Relaxed structures: amorphous SiO2/HfO2 with an oxide layer of 75% Ba and 25% Te

Each slab has the added oxide between SiO2 below and HfO2 above. Learned potentials melted, quenched and relaxed it. DFT then relaxed only its middle, for up to 12 steps.

A slab (Ba6Hf24O106Si24Te2), relaxed in r2SCAN:
162
Lattice="10.5 0 0 0 10.5 0 0 0 30" pbc="T T F"
O 6.974 1.133 5.314
O 1.548 0.157 5.538
O 4.211 0.313 5.494
O 9.504 0.503 5.504
O 8.792 3.213 5.503
Si 8.408 1.641 5.902
O 10.424 8.464 6.031
Si 5.689 0.572 6.164
Si 2.854 0.858 6.21
O 9.564 5.928 6.152
Si 0.152 10.073 6.197
O 3.076 2.492 6.285
Si 8.686 4.574 6.449
O 7.142 5.053 6.43
O 6.045 9.573 6.659
Si 9.586 7.378 6.929
O 4.683 4.481 7.047
O 8.088 7.968 7.028
O 5.433 1.809 7.201
Si 4.251 2.934 7.346
O 8.391 1.663 7.537
Si 5.97 5.375 7.494
O 5.741 6.997 7.573
Si 6.633 8.383 7.571
O 2.651 0.529 7.82
O 0.215 10.229 7.833
O 0.504 2.255 7.875
O 9.149 4.119 7.942
Si 9.465 2.589 8.339
Si 1.196 0.878 8.454
O 10.138 7.206 8.462
O 3.826 2.789 8.886
O 6.43 4.784 8.93
O 2.346 7.749 8.859
O 6.766 9.087 9.013
Si 0.897 7.602 9.438
O 9.208 2.271 9.909
O 1.256 0.881 10.065
O 7.154 0.685 10.388
O 0.489 8.936 10.351
Si 3.776 3 10.508
Si 6.334 4.625 10.517
Si 6.756 9.636 10.506
O 1.014 6.491 10.66
Ba 3.733 7.056 10.812
O 4.802 4.272 10.887
Si 7.965 1.948 10.984
O 7.223 3.401 11.005
O 4.357 1.593 11.146
Si 1.272 10.105 11.091
O 2.461 3.454 11.205
O 6.602 6.104 11.163
O 5.267 9.578 11.164
O 7.626 8.625 11.428
O 2.838 9.86 11.508
O 9.149 6.48 11.576
Si 4.24 0.152 11.849
Si 7.717 7.063 11.936
Ba 0.233 2.886 12.096
Si 0.2 6.442 12.091
O 8.465 1.618 12.432
O 0.549 0.061 12.467
O 0.606 5.16 12.879
O 0.527 7.731 13.046
O 3.063 6.97 13.335
O 4.632 0.269 13.436
O 7.433 7.023 13.493
O 2.346 1.264 13.879
Si 1.211 0.076 13.978
Ba 2.813 4.455 14.011
Si 1.817 7.645 14.097
O 2.067 9.255 14.357
Ba 8.033 0.185 14.53
Si 3.804 1.086 14.64
O 0.508 3.115 14.615
O 4.45 2.525 15
Te 6.264 6.51 15.042
O 0.081 0.305 15.063
O 6.475 8.347 15.428
O 1.462 7 15.537
O 7.773 5.819 15.885
O 3.631 0.503 16.136
O 8.838 2.124 16.287
Te 0.135 2.675 16.33
O 10.415 4.578 16.739
O 3.13 5.007 16.66
O 5.333 6.599 16.95
Hf 4.439 2.207 17.203
O 5.406 3.982 17.241
Ba 1.119 9.541 17.216
O 8.028 10.149 17.159
Hf 1.491 6.019 17.427
Hf 6.87 8.563 17.427
Si 4.506 5.284 17.503
Hf 8.757 5.468 17.644
O 6.039 1.448 17.857
O 10.254 6.954 17.943
Hf 7.988 1.49 18.214
O 2.5 7.456 18.346
O 8.327 3.662 18.403
O 7.766 7.11 18.382
O 3.089 2.459 18.722
O 5.551 9.072 18.665
O 9.95 1.702 19.081
O 1.301 4.807 19.068
O 4.154 5.333 19.113
O 2.725 10.059 19.146
O 10.025 9.371 19.336
O 7.727 0.308 19.917
O 9.2 5.504 19.867
Hf 9.74 7.507 19.951
Hf 2.926 8.354 20.047
Hf 9.875 3.615 20.119
Hf 2.858 4.094 20.184
Hf 2.976 1.111 20.436
Ba 6.495 5.538 20.379
Hf 6.186 9.616 20.468
Hf 9.826 0.333 20.638
O 4.665 0.217 20.849
O 1.128 7.711 20.823
O 8.386 2.7 20.946
O 4.26 2.843 20.897
O 1.251 2.975 20.872
O 4.721 7.899 20.874
O 8.012 8.039 20.883
O 1.189 0.429 21.05
O 2.869 4.116 22.509
O 6.38 4.114 22.512
O 9.877 4.116 22.512
O 2.873 9.363 22.504
O 6.381 9.364 22.506
O 9.876 9.364 22.505
O 2.871 1.587 22.704
O 6.377 1.586 22.702
O 9.873 1.587 22.707
O 2.875 6.836 22.705
O 6.373 6.834 22.701
O 9.872 6.835 22.705
Hf 1.123 2.703 22.996
Hf 4.624 2.7 22.988
Hf 8.125 2.704 22.994
Hf 1.123 7.95 22.987
Hf 4.625 7.95 22.989
Hf 8.124 7.952 22.987
Hf 2.873 0.111 24.091
Hf 6.376 0.115 24.091
Hf 9.873 0.112 24.093
Hf 2.872 5.364 24.096
Hf 6.373 5.366 24.095
Hf 9.873 5.365 24.098
O 1.123 1.258 24.522
O 4.624 1.26 24.514
O 8.123 1.262 24.521
O 1.125 4.068 24.472
O 4.62 4.069 24.46
O 8.129 4.07 24.471
O 1.122 6.512 24.519
O 4.625 6.512 24.522
O 8.12 6.513 24.519
O 1.126 9.315 24.461
O 4.625 9.319 24.46
O 8.127 9.318 24.462

A slab (Ba6Hf24O106Si24Te2), relaxed in r2SCAN:
162
Lattice="10.5 0 0 0 10.5 0 0 0 30" pbc="T T F"
O 3.003 5.303 5.351
O 2.218 7.992 5.385
O 0.328 6.162 5.584
O 0.389 10.054 5.621
O 3.007 0.001 5.914
O 3.948 2.685 5.905
Si 1.937 6.441 5.889
O 8.006 0.011 6.042
O 5.602 4.932 6.131
O 9.13 8.247 6.11
Si 1.809 9.397 6.147
Si 4.059 4.326 6.197
O 8.254 5.712 6.349
Si 9.46 9.825 6.405
Si 9.542 6.713 6.462
Si 3.913 1.186 6.624
O 5.473 0.71 6.78
Si 6.841 5.403 7.129
Si 6.946 0.243 7.286
O 2.064 6.485 7.514
O 3.537 4.511 7.678
O 1.465 8.93 7.709
O 9.767 10.467 7.895
O 6.519 6.773 7.952
O 10.076 6.903 7.989
O 3.166 1.264 8.069
O 7.665 1.368 8.237
O 7.048 4.171 8.184
O 6.835 9.361 8.156
Si 1.074 7.456 8.35
Si 9.141 1.09 8.911
O 5.423 2.176 8.892
Si 6.793 7.977 9.011
O 10.055 2.446 9.147
Si 2.831 4.373 9.148
O 1.197 4.34 9.216
Si 6.322 3.401 9.368
Si 4.085 1.591 9.589
O 4.095 10.349 9.753
O 3.102 2.936 9.878
O 1.278 7.364 9.904
O 8.186 7.896 9.859
Ba 1.4 0.007 10.035
O 5.369 4.53 10.107
O 3.187 5.661 10.085
O 5.576 8.127 10.067
Si 0.089 3.621 10.155
O 8.793 0.546 10.368
O 9.585 4.784 10.573
O 7.213 3.186 10.729
Si 4.532 9.137 10.744
Si 2.417 6.798 10.949
O 3.231 8.247 11.114
Si 9.046 8.263 11.233
O 10.386 9.093 11.171
O 4.503 1.685 11.274
O 0.572 2.795 11.505
Si 6.303 4.433 11.451
O 7.298 5.699 11.51
Si 8.266 0.322 11.887
Si 8.877 5.422 11.911
O 9.374 6.947 12.113
O 8.023 9.245 12.102
O 4.971 9.756 12.183
O 6.876 1.024 12.323
O 2.06 6.319 12.4
Si 5.234 0.87 12.475
O 1.533 0.649 12.575
O 9.35 1.098 12.832
Si 0.382 1.724 12.796
O 5.594 4.152 12.825
Ba 3.072 3.661 12.936
O 9.002 4.502 13.174
Ba 1.99 8.828 13.77
O 4.769 1.419 13.879
Te 5.959 7.197 13.858
O 0.538 2.498 14.207
Ba 7.594 2.907 14.203
O 4.287 7.642 14.613
O 6.971 8.369 14.809
O 6.088 5.746 15.107
O 0.873 0.006 15.889
O 2.781 2.748 15.876
Hf 0.764 2.015 16.165
Te 4.581 2.47 16.335
O 2.761 5.634 16.292
O 9.198 1.485 16.488
Ba 8.6 9.039 16.523
Hf 3.914 7.164 16.643
O 2.833 8.745 16.565
O 8.599 6.113 16.834
O 7.763 3.585 16.894
Hf 6.695 5.437 17.005
O 0.452 3.94 17.116
O 5.062 4.067 17.325
O 4.162 1.216 17.638
Si 8.251 2.197 17.592
O 5.787 7.138 17.678
Hf 1.452 9.679 17.657
O 0.232 8.136 17.823
Hf 2.061 4.977 18.026
O 1.2 1.285 18.146
O 7.068 1.252 18.139
Hf 9.369 4.841 18.128
O 3.185 6.72 18.57
O 9.21 2.77 18.811
O 2.94 3.456 18.99
O 7.32 5.364 18.985
O 0.357 5.753 19.004
O 7.718 9.097 18.989
O 2.856 9.823 19.221
Hf 3.184 1.446 19.427
O 0.039 9.847 19.558
Hf 6.783 7.442 19.682
Hf 6.735 0.175 19.852
Hf 10.338 1.244 19.869
Hf 10.407 7.802 19.861
O 5.399 9.095 19.969
Hf 3.544 8.08 20.083
Ba 5.385 4.073 20.195
O 5.028 1.376 20.384
O 8.651 7.009 20.48
O 8.445 0.996 20.587
O 1.602 1.528 20.648
O 5.066 6.667 20.552
O 1.669 7.335 20.591
O 3.337 2.855 22.201
O 6.834 2.856 22.198
O 10.335 2.857 22.198
O 3.337 8.103 22.185
O 6.84 8.106 22.184
O 10.344 8.103 22.182
O 3.338 0.328 22.389
O 6.837 0.33 22.393
O 10.34 0.329 22.386
O 3.34 5.573 22.384
O 6.838 5.576 22.377
O 10.339 5.575 22.382
Hf 1.588 1.444 22.68
Hf 5.088 1.445 22.685
Hf 8.589 1.445 22.682
Hf 1.59 6.691 22.665
Hf 5.089 6.692 22.663
Hf 8.589 6.694 22.663
Hf 3.339 4.108 23.783
Hf 6.838 4.112 23.778
Hf 10.337 4.109 23.78
Hf 3.338 9.352 23.773
Hf 6.839 9.354 23.774
Hf 10.34 9.352 23.77
O 1.588 8.055 24.141
O 5.092 8.06 24.136
O 8.591 8.061 24.136
O 5.085 0 24.207
O 8.591 0.001 24.203
O 1.584 2.81 24.155
O 5.09 2.813 24.158
O 8.586 2.815 24.154
O 1.589 5.253 24.198
O 5.09 5.257 24.199
O 8.585 5.259 24.197
O 1.588 10.497 24.202

A slab (Ba6Hf24O106Si24Te2), relaxed in r2SCAN:
162
Lattice="10.5 0 0 0 10.5 0 0 0 30" pbc="T T F"
O 2.867 2.865 5.524
O 5.545 3.432 5.491
O 0.218 3.483 5.486
O 0.972 0.906 5.622
O 7.656 1.917 5.559
O 0.403 8.743 5.679
O 8.999 10.304 5.679
O 10.279 6.094 5.796
O 8.203 4.44 5.895
Si 1.363 2.436 6.013
Si 7.058 3.302 6.107
Si 9.795 4.607 6.246
O 2.228 7.192 6.209
Si 0.024 10.211 6.201
Si 7.805 0.562 6.424
Si 4.264 2.882 6.37
Si 0.621 7.326 6.419
O 6.435 10.212 6.42
O 4.045 9.175 6.669
O 4.459 1.349 6.899
Si 3.308 7.849 7.218
Si 5.028 10.358 7.202
O 4.31 6.599 7.508
O 1.403 2.57 7.634
O 4.238 3.925 7.627
O 6.815 3.069 7.678
O 0.079 10.281 7.838
O 10.083 4.404 7.858
O 8.265 0.832 7.969
O 2.075 5.135 8.039
O 0.199 7.421 8.004
Si 3.682 5.298 8.261
Si 1.043 3.939 8.434
O 2.537 8.238 8.606
O 5.268 10.115 8.781
Si 9.358 0.05 8.89
Si 6.692 3.132 9.271
Si 1.137 7.879 9.272
O 5.479 2.088 9.548
O 8.526 9.281 9.455
O 3.864 5.689 9.826
O 1.203 3.536 10.001
O 6.314 4.489 10.145
O 0.679 9.161 10.096
O 9.898 0.858 10.166
O 7.93 2.814 10.323
Si 5 9.463 10.287
O 1.596 6.819 10.448
O 6.316 8.553 10.607
O 3.855 8.351 10.693
Si 3.248 6.816 10.822
Si 7.824 9.026 10.887
Si 0.507 0 10.985
O 1.777 0.964 11.034
Si 4.92 1.911 11.051
Si 1.907 2.596 11.198
O 3.521 2.718 11.197
O 4.742 0.277 11.254
Si 7.08 3.746 11.481
O 8.808 7.962 11.671
O 7.682 10.291 11.897
O 5.962 2.643 12.077
Ba 10.371 5.249 12.336
O 3.412 6.337 12.324
O 0.069 9.932 12.417
O 1.21 3.102 12.524
O 7.846 4.644 12.517
Si 9.751 8.596 12.903
Si 7.408 10.171 13.533
O 0.156 7.499 13.556
Si 3.574 5.98 13.936
O 6.04 9.478 13.934
O 8.63 9.112 13.987
O 7.757 1.118 14.181
O 2.23 5.034 14.217
O 4.904 5.173 14.278
Ba 6.909 6.831 14.499
Ba 3.543 9.778 14.466
Te 1.944 3.206 14.765
O 3.436 7.339 14.782
O 0.164 0.721 14.992
O 0.193 3.801 15.152
Te 9.073 1.406 15.633
Ba 0.102 8.832 16.09
O 9.245 6.589 16.338
O 2.84 3.423 16.398
Ba 5.593 3.768 16.394
O 8.472 10.4 16.585
O 8.243 3.7 16.844
Hf 9.892 4.836 16.765
O 2.437 9.736 16.754
O 6.578 6.231 16.898
Ba 3.026 6.943 17.489
O 1.028 4.754 17.962
Hf 7.835 6.991 18.17
O 4.16 1.735 18.336
O 4.156 4.848 18.323
O 6.871 8.762 18.33
O 6.897 1.586 18.413
O 1.623 1.68 18.413
O 9.412 8.608 18.405
Hf 2.938 0.013 18.525
O 9.452 1.608 18.486
O 4.186 8.869 18.5
Hf 2.693 3.364 18.659
O 9.034 5.188 18.672
Hf 8.152 3.181 18.833
Hf 8.059 10.368 18.752
O 1.224 6.943 19.543
O 6.553 6.661 19.719
O 1.335 10.105 19.742
O 6.484 3.616 19.824
Hf 5.463 8.601 19.938
Hf 0.299 1.581 19.972
Hf 5.418 1.625 19.955
Hf 5.167 5.209 20.041
Hf 0.161 5.253 19.973
Hf 0.081 8.507 20.043
O 1.331 3.496 20.173
O 6.583 10.383 20.215
O 4.05 0.043 20.425
O 3.996 3.346 20.44
O 9.341 10.396 20.432
O 9.345 3.306 20.461
O 4.128 6.917 20.482
O 9.351 6.888 20.536
O 5.242 1.646 22.109
O 10.493 1.647 22.111
O 5.244 5.148 22.112
O 10.494 5.148 22.112
O 5.244 8.646 22.112
O 10.494 8.646 22.111
O 2.715 1.645 22.306
O 7.965 1.644 22.305
O 2.715 5.143 22.306
O 7.966 5.144 22.307
O 2.716 8.642 22.307
O 7.965 8.644 22.307
Hf 3.829 3.393 22.595
Hf 9.081 3.393 22.595
Hf 3.83 6.893 22.596
Hf 9.079 6.895 22.595
Hf 3.828 10.394 22.594
Hf 9.079 10.394 22.594
Hf 1.243 1.642 23.695
Hf 6.492 1.642 23.695
Hf 1.243 5.142 23.697
Hf 6.494 5.142 23.696
Hf 1.244 8.641 23.696
Hf 6.493 8.642 23.695
O 2.389 3.392 24.12
O 5.198 3.396 24.067
O 7.639 3.392 24.119
O 10.447 3.396 24.069
O 2.388 6.89 24.119
O 5.197 6.896 24.07
O 7.638 6.892 24.119
O 10.447 6.898 24.071
O 2.389 10.392 24.117
O 5.197 10.397 24.068
O 7.639 10.392 24.117
O 10.447 10.396 24.068

A slab (Ba6Hf24O106Si24Te2), relaxed in r2SCAN:
162
Lattice="10.5 0 0 0 10.5 0 0 0 30" pbc="T T F"
O 1.528 5.65 5.399
O 10.086 7.745 5.499
O 4.692 8.739 5.54
O 2.846 0.21 5.648
O 2.357 2.89 5.601
O 7.409 8.107 5.587
O 0.362 1.265 5.674
O 3.949 4.829 6.024
O 2.122 8.178 6.019
Si 0.961 7.053 6.081
O 8.904 10.155 6.068
Si 1.901 1.433 6.162
Si 2.369 4.428 6.154
Si 8.849 8.543 6.22
Si 3.306 9.261 6.247
O 8.444 2.309 6.3
O 6.804 4.389 6.313
Si 5.981 8.136 6.35
Si 9.491 1.085 6.52
Si 5.364 5.053 6.794
O 5.612 6.641 6.834
Si 8.04 3.655 7.123
O 9.398 4.539 7.375
O 1.598 4.3 7.61
O 0.579 6.617 7.598
O 6.166 9.104 7.658
O 1.927 1.31 7.795
O 8.875 8.168 7.794
O 3.611 9.394 7.846
O 9.86 1.13 8.107
Si 0.256 5.11 8.113
O 5.057 4.369 8.225
O 7.438 3.297 8.6
Si 4.966 9.235 8.737
Si 0.757 1.27 8.912
Si 6.077 3.822 9.385
Si 8.712 8.559 9.362
O 4.757 7.766 9.564
O 10.464 5.165 9.685
O 5.202 10.345 9.796
O 1.072 10.471 9.805
O 7.653 7.458 9.869
O 8.194 10.006 9.909
O 0.888 2.494 9.956
O 10.179 8.268 10.062
O 6.75 5.035 10.262
O 2.389 8.307 10.443
O 5.308 2.992 10.471
Si 0.987 9.059 10.575
Si 7.348 6.324 10.931
Si 3.811 7.654 10.856
Si 10.135 5.313 11.246
O 3.457 6.138 11.346
Ba 4.003 1.107 11.381
Si 7.743 10.475 11.442
Si 0.879 2.884 11.513
O 8.749 5.963 11.682
O 10.072 3.779 11.849
O 6.793 1.14 11.919
O 2.146 3.86 11.898
O 0.831 6.128 11.961
O 9.198 0.334 12.141
O 4.507 8.464 12.146
O 7.228 9.088 12.141
O 6.353 6.662 12.163
O 0.926 9.428 12.157
Si 2.321 5.505 12.322
O 0.951 1.581 12.493
Si 6.052 8.163 12.745
Si 0.116 0.158 12.844
Ba 6.377 3.412 12.928
O 4.219 2.206 13.851
O 2.528 5.702 13.873
O 6.102 8.248 14.318
O 0.04 10.274 14.375
Ba 1.591 3.343 14.67
O 2.472 0.67 15.249
Si 3.917 1.548 15.315
Ba 10.48 7.095 15.285
Ba 3.842 8.761 15.282
O 10.045 4.545 15.432
Ba 7.512 10.462 15.439
O 7.433 3.66 15.601
O 5.06 0.503 15.736
O 9.531 1.744 15.773
O 8.165 6.737 16.237
Hf 0.694 0.2 16.32
O 3.502 2.84 16.274
Te 6.539 5.937 16.383
Te 9.039 3.416 16.567
O 9.555 9.313 16.637
O 1.765 8.835 16.724
O 5.617 7.478 17.145
O 1.151 1.879 17.332
Hf 2.552 3.018 18.134
O 6.879 5.024 18.095
O 1.168 4.57 18.181
O 7.372 2.135 18.283
O 4.299 1.774 18.409
O 4.146 4.447 18.437
O 7.448 9.953 18.395
O 0.54 10.169 18.508
Hf 9.284 8.887 18.559
O 4.055 9.424 18.575
Hf 2.078 8.696 18.707
Hf 5.77 3.108 18.8
O 0.244 7.483 18.899
Hf 5.968 8.566 18.864
O 7.883 7.515 19.096
O 2.633 6.918 19.416
Hf 0.754 5.645 19.729
Hf 7.649 0.904 19.925
O 2.288 1.887 19.895
Hf 4.087 0.563 19.974
Hf 4.051 5.664 20.005
Hf 7.479 5.806 19.969
O 5.608 6.994 20.037
Hf 0.523 0.928 20.097
O 9.38 1.946 20.073
O 9.331 5.059 20.264
O 5.838 1.841 20.365
O 5.899 4.475 20.448
O 9.298 9.872 20.405
O 2.351 4.601 20.542
O 2.284 9.838 20.453
O 5.811 9.83 20.474
O 0.574 0.523 22.11
O 4.075 0.522 22.112
O 7.577 0.524 22.111
O 0.577 5.771 22.109
O 4.076 5.772 22.107
O 7.575 5.774 22.109
O 0.58 3.246 22.305
O 4.078 3.245 22.306
O 7.577 3.247 22.305
O 0.582 8.497 22.307
O 4.078 8.495 22.307
O 7.578 8.497 22.306
Hf 2.328 4.36 22.593
Hf 5.828 4.361 22.593
Hf 9.328 4.36 22.592
Hf 2.33 9.61 22.597
Hf 5.828 9.611 22.596
Hf 9.33 9.61 22.594
Hf 0.578 1.774 23.694
Hf 4.078 1.775 23.696
Hf 7.578 1.775 23.694
Hf 0.579 7.024 23.693
Hf 4.078 7.023 23.694
Hf 7.577 7.024 23.693
O 2.326 0.482 24.066
O 5.828 0.482 24.066
O 9.328 0.478 24.066
O 2.328 2.923 24.123
O 5.829 2.922 24.12
O 9.328 2.92 24.117
O 2.33 5.731 24.063
O 5.826 5.731 24.064
O 9.327 5.729 24.064
O 2.329 8.172 24.125
O 5.828 8.172 24.122
O 9.329 8.168 24.117

A slab (Ba6Hf24O106Si24Te2), relaxed in r2SCAN:
162
Lattice="10.5 0 0 0 10.5 0 0 0 30" pbc="T T F"
O 2.196 9.582 5.339
O 3.457 1.497 5.478
O 4.907 9.695 5.497
O 2.229 6.995 5.624
O 3.56 4.339 5.721
O 10.252 8.343 5.854
Si 3.481 10.419 5.909
Si 1.383 8.343 6.058
O 7.583 8.795 6.109
Si 3.714 2.834 6.408
Si 2.72 5.62 6.388
O 10.402 2.577 6.619
Si 6.082 9.27 6.574
O 9.355 0.16 6.694
O 1.267 4.969 6.708
Si 9.071 9.065 6.765
O 5.261 2.635 6.928
O 6.335 0.138 7.389
Si 0.986 3.529 7.382
O 5.471 8.047 7.438
Si 9.438 1.567 7.475
O 2.467 2.821 7.505
O 3.37 10.364 7.549
O 7.912 2.169 7.628
O 3.667 6.087 7.634
Si 6.341 1.71 7.744
O 1.453 8.596 7.664
Si 4.519 7.212 8.447
O 9.073 8.654 8.354
Si 2.511 9.425 8.567
O 0.241 3.894 8.756
O 10.253 1.353 8.869
O 9.43 6.233 9.094
O 3.45 8.221 9.158
O 5.841 1.839 9.285
O 5.343 6.464 9.56
Si 9.08 7.717 9.655
O 1.911 10.434 9.651
Si 10.091 4.894 9.823
Si 0.711 0.918 10.074
O 7.7 7.994 10.462
O 9.043 3.869 10.642
Si 5.924 1.312 10.794
O 10.174 10.442 10.835
O 0.691 5.554 10.857
O 10.178 7.904 10.857
O 6.578 10.342 10.874
O 1.242 2.17 10.957
O 4.466 1.259 11.475
O 6.854 2.495 11.513
Ba 5.276 5.148 11.503
Si 7.124 8.992 11.594
Si 8.395 2.938 11.831
Si 0.36 6.831 11.853
O 2.983 4.151 11.978
Si 1.886 3.051 12.218
Si 9.581 0.039 12.295
O 9.09 1.586 12.428
O 6.067 8.218 12.516
O 8.316 9.565 12.581
O 2.796 9.898 12.564
O 1.409 7.719 12.742
Si 3.694 0.738 12.83
O 9.918 6.107 12.969
O 0.59 3.651 13.079
O 8.419 3.917 13.121
O 2.554 1.887 13.194
O 0.223 10.13 13.348
Si 1.597 9.222 13.423
Si 9.857 4.595 13.558
O 6.454 5.95 13.87
Si 5.969 7.448 14.001
O 4.691 0.607 14.056
O 4.244 7.437 14.19
Te 3.105 6.128 14.981
O 1.888 9.218 15.012
O 9.764 4.657 15.157
O 6.467 8.395 15.182
Ba 7.679 0.185 15.398
Ba 3.767 2.534 15.592
O 4.388 5.009 15.657
Ba 7.11 4.313 16.065
Ba 4.35 9.494 16.182
O 9.591 9.424 16.262
O 5.891 1.693 16.625
O 9.529 2.033 16.575
O 2.712 7.044 16.551
Te 0.181 3.53 16.66
Hf 0.819 9.956 16.698
O 2.052 1.16 16.794
O 9.52 4.538 17.664
Ba 9.262 7.079 17.86
O 1.072 8.575 18.162
O 7.005 5.545 18.282
O 7.629 0.393 18.382
O 0.385 0.426 18.529
O 4.054 0.408 18.467
O 4.013 2.918 18.474
O 4.224 8.278 18.538
O 7.16 8.251 18.544
Hf 5.853 1.618 18.639
O 0.65 2.908 18.565
O 7.497 2.918 18.58
Hf 2.469 7.111 18.651
Hf 2.363 1.614 18.823
Hf 9.168 1.63 18.851
O 3.942 5.739 18.911
O 1.181 5.711 19.021
Hf 5.74 6.88 19.093
Hf 7.519 4.39 20.012
Hf 7.564 9.525 20.023
Hf 4.172 4.141 20.104
Hf 0.283 4.345 20.105
Hf 0.474 9.546 20.093
Hf 4.109 9.628 20.089
O 5.85 0.201 20.209
O 9.169 5.469 20.229
O 2.286 0.227 20.293
O 9.256 0.27 20.357
O 9.384 8.279 20.4
O 5.756 2.902 20.468
O 9.267 2.912 20.485
O 2.318 3.154 20.495
O 2.301 8.118 20.47
O 5.84 5.461 20.552
O 5.749 8.212 20.633
O 0.54 4.104 22.199
O 4.039 4.103 22.201
O 7.541 4.105 22.2
O 0.539 9.352 22.182
O 4.036 9.351 22.181
O 7.538 9.352 22.183
O 0.541 1.581 22.39
O 4.044 1.578 22.39
O 7.543 1.58 22.392
O 0.54 6.826 22.382
O 4.041 6.826 22.384
O 7.54 6.826 22.383
Hf 2.293 2.695 22.686
Hf 5.792 2.695 22.687
Hf 9.291 2.696 22.686
Hf 2.29 7.943 22.666
Hf 5.791 7.943 22.666
Hf 9.291 7.942 22.666
Hf 0.541 0.106 23.769
Hf 4.042 0.104 23.769
Hf 7.542 0.106 23.77
Hf 0.54 5.362 23.779
Hf 4.04 5.363 23.78
Hf 7.54 5.362 23.78
O 2.292 9.318 24.134
O 5.789 9.317 24.133
O 9.293 9.315 24.134
O 2.292 1.256 24.206
O 5.794 1.255 24.208
O 9.292 1.255 24.208
O 2.288 4.07 24.155
O 5.79 4.071 24.154
O 9.289 4.07 24.155
O 2.289 6.512 24.199
O 5.79 6.513 24.201
O 9.29 6.512 24.201

A slab (Ba6Hf24O106Si24Te2), relaxed in r2SCAN:
162
Lattice="10.5 0 0 0 10.5 0 0 0 30" pbc="T T F"
O 2.8 1.732 5.287
O 3.78 4.45 5.38
O 2.109 9.531 5.52
O 5.702 6.305 5.635
O 2.849 6.98 5.712
Si 4.111 5.93 6.031
Si 3.501 2.99 6.07
O 8.087 7.658 6.106
Si 2.239 0.499 6.218
O 0.204 7.961 6.418
Si 1.842 8.138 6.361
O 8.111 5.045 6.508
Si 7.133 6.383 6.508
O 0.777 1.049 6.645
O 4.866 2.257 6.56
O 9.102 10.183 6.623
O 8.94 2.442 6.933
Si 9.228 8.556 6.875
Si 9.775 1.052 7.232
O 2.535 3.349 7.334
O 3.264 0.193 7.499
Si 8.142 3.76 7.533
O 4.159 5.885 7.655
O 6.579 3.515 7.811
O 2.259 8.384 7.93
Si 5.511 2.351 8.034
O 6.653 6.576 8.05
O 4.837 8.443 8.064
Si 3.508 9.333 8.393
Si 5.133 6.892 8.498
O 8.918 8.432 8.466
O 6.283 1.079 8.68
O 9.939 0.973 8.852
Si 2.794 3.078 8.903
O 8.663 4.085 9.044
O 4.367 2.756 9.103
O 1.999 1.667 9.335
O 2.125 4.202 9.828
Si 0.618 1.087 9.888
Si 9.358 9.275 9.88
O 3.564 9.665 9.976
O 8.049 10.214 10.018
Si 6.996 0.903 10.149
O 4.911 6.638 10.076
O 0.403 9.961 10.183
Si 9.006 3.215 10.402
O 7.738 2.275 10.524
O 10.4 2.353 10.717
O 9.29 8.424 11.271
O 6.033 0.7 11.404
Si 2.21 4.139 11.467
Si 4.227 6.505 11.599
Si 3.403 9.323 11.577
O 9.003 4.252 11.657
O 3.076 7.701 11.684
O 3.498 5.056 11.764
O 2.271 2.637 12.034
O 0.957 4.911 12.194
O 2.221 10.185 12.239
Ba 7.629 6.625 12.37
O 4.732 9.45 12.524
O 9.904 0.216 12.721
O 5.316 6.59 12.716
Si 9.13 9.311 12.756
O 7.465 9.424 12.761
Si 6.085 10.351 12.818
Si 10.127 4.261 12.879
Hf 1.144 1.242 13.071
O 10.39 2.872 13.601
O 9.457 5.375 13.855
O 9.615 8.298 13.874
O 6.055 0.606 14.209
Ba 1.67 7.932 14.352
Te 3.002 4.119 14.628
O 1.994 1.01 14.762
O 3.034 5.909 14.902
Si 9.225 5.795 15.441
O 4.558 3.602 15.537
O 7.919 6.739 15.582
Ba 7.991 2.066 15.673
O 9.993 0.497 15.934
O 1.694 3.66 15.991
O 0.088 6.435 16.062
O 9.11 4.444 16.29
Ba 4.54 10.108 16.331
Hf 1.047 1.506 16.559
Te 6.226 6.14 16.809
O 5.714 7.875 16.92
O 2.414 8.582 16.851
Ba 9.434 8.79 16.995
O 3.054 1.703 17.327
Hf 0.486 4.724 17.375
Hf 4.538 3.069 17.506
O 6.188 2.2 17.572
O 10.313 2.704 17.654
O 2.206 6.075 17.873
O 4.76 5.081 18.052
Si 2.259 7.698 18.17
O 0.98 0.475 18.356
O 7.321 6.124 18.374
O 8.219 0.038 18.669
O 1.728 3.948 18.941
O 4.062 10.405 18.892
O 10.294 5.614 19.037
O 0.865 8.083 18.977
Hf 9.797 1.28 19.324
Hf 2.596 1.323 19.409
O 3.399 7.602 19.401
O 3.946 3.041 19.535
Hf 3.258 5.181 19.475
O 9.024 3.009 19.975
O 6.11 8.155 20.245
Hf 7.21 6.487 20.323
O 8.778 8.014 20.275
O 0.908 2.085 20.397
Hf 4.197 9.264 20.436
Hf 7.555 9.685 20.384
Ba 6.458 2.773 20.483
Hf 0.198 3.967 20.467
Hf 0.053 7.05 20.464
O 5.672 5.409 20.898
O 1.763 5.664 20.915
O 2.558 10.48 20.921
O 5.785 0.129 20.964
O 9.099 0.32 21.018
O 9.126 5.569 21.071
O 0.388 4.063 22.625
O 3.888 4.062 22.622
O 7.388 4.061 22.624
O 0.387 9.312 22.622
O 3.889 9.31 22.623
O 7.388 9.311 22.623
O 0.388 1.339 22.819
O 3.888 1.338 22.818
O 7.389 1.339 22.82
O 0.389 6.59 22.816
O 3.888 6.589 22.82
O 7.39 6.588 22.82
Hf 2.137 0.226 23.105
Hf 5.638 0.225 23.107
Hf 9.137 0.227 23.107
Hf 2.138 5.476 23.108
Hf 5.638 5.476 23.108
Hf 9.139 5.475 23.107
Hf 0.389 2.812 24.208
Hf 3.888 2.812 24.206
Hf 7.388 2.813 24.208
Hf 0.389 8.061 24.205
Hf 3.889 8.062 24.207
Hf 7.39 8.061 24.207
O 2.137 1.665 24.63
O 5.638 1.666 24.631
O 9.139 1.667 24.632
O 2.141 4.106 24.58
O 5.634 4.106 24.581
O 9.135 4.108 24.582
O 2.137 6.915 24.632
O 5.639 6.916 24.632
O 9.141 6.915 24.632
O 2.136 9.356 24.578
O 5.638 9.356 24.58
O 9.137 9.356 24.58
